Relaxed structures: In0.1875Al0.125Ga0.6875As/In0.25Ga0.75As0.125P0.875 on GaAs(001)

Each layer is strained to the substrate's lattice, and an alloy is one quasirandom cell.

A superlattice of the two layers (Al2As27Ga35In11P21), relaxed in r2SCAN:
96
Lattice="7.9917 0 0 0 7.9917 0 0 0 33.9373" pbc="T T T"
Ga 0.007 4.046 0.703
In 0.007 7.943 0.748
Ga 3.99 4.002 0.76
In 3.99 7.983 0.775
As 1.972 4.012 2.172
As 6.02 4.008 2.159
As 1.99 7.982 2.39
As 6.003 7.984 2.376
Ga 1.969 2.057 3.666
Ga 6.024 2.056 3.66
Ga 1.982 5.938 3.692
Ga 6.011 5.938 3.68
As 3.998 2.106 5.025
As 7.991 2.009 5.127
As 3.999 5.892 5.052
As 7.988 5.982 5.132
Ga 0 3.996 6.54
Ga 3.997 3.993 6.543
In 3.996 0.009 6.555
Al -0.001 7.991 6.561
As 1.994 3.985 7.947
As 5.999 3.993 7.947
As 6.091 0.002 8.086
As 1.898 7.991 8.087
Al 1.975 2.042 9.427
Ga 6.018 2.05 9.428
Ga 1.977 5.935 9.421
Ga 6.016 5.941 9.423
As 3.995 2.094 10.791
As 3.997 5.902 10.795
As 0.003 2.111 10.863
As -0.001 5.886 10.864
In 3.999 0.003 12.312
Ga 3.999 3.996 12.311
In 7.989 0.004 12.372
Ga 7.988 3.996 12.398
As 2.034 3.994 13.785
As 5.957 3.996 13.794
As 2.027 0.006 13.959
As 5.964 0.004 13.966
Ga 2.045 2.04 15.284
Ga 5.946 2.039 15.292
Ga 2.039 5.955 15.268
Ga 5.951 5.957 15.281
As 0.003 2.032 16.599
As 0.005 5.961 16.59
As 3.991 2.016 16.785
As 3.988 5.977 16.755
Ga 3.991 4.013 18.205
In 0.01 7.989 18.185
Ga 3.987 7.975 18.196
In 0.005 4 18.252
P 2.122 4.006 19.639
P 5.87 4.014 19.618
P 2.098 7.98 19.639
P 5.894 7.972 19.6
Ga 2.102 2.007 20.929
Ga 5.894 1.996 20.87
Ga 5.938 5.993 20.95
Ga 2.053 5.981 20.973
As 7.965 2.075 22.164
P 7.979 5.914 22.21
P 4.031 1.989 22.313
P 4.007 6.008 22.348
Ga 4.055 3.986 23.618
Ga 7.918 4.018 23.629
Ga 4.019 0.018 23.662
In 7.968 7.972 23.684
As 2.007 3.913 24.944
P 2.113 0.093 25.025
P 5.967 4.003 25.034
P 5.876 7.985 25.111
Ga 2.054 1.974 26.422
Ga 5.945 2.005 26.39
In 2.055 6.019 26.443
Ga 5.93 5.985 26.408
P 7.988 1.974 27.62
P 7.879 6.013 27.714
P 4.01 2 27.828
P 4.102 5.991 27.915
Ga 4.034 0.009 29.214
In 7.965 0.025 29.223
Ga 4.022 3.983 29.182
In 7.975 3.967 29.153
P 2.099 3.996 30.547
P 5.9 3.975 30.595
P 2.109 7.985 30.615
P 5.89 0.011 30.68
Ga 2.09 2.029 31.883
Ga 5.908 2.031 31.938
Ga 5.95 5.949 31.929
Ga 2.046 5.953 31.908
As 0.016 2.079 33.204
P 0.007 5.907 33.18
P 3.984 2.09 33.304
P 3.992 5.897 33.283
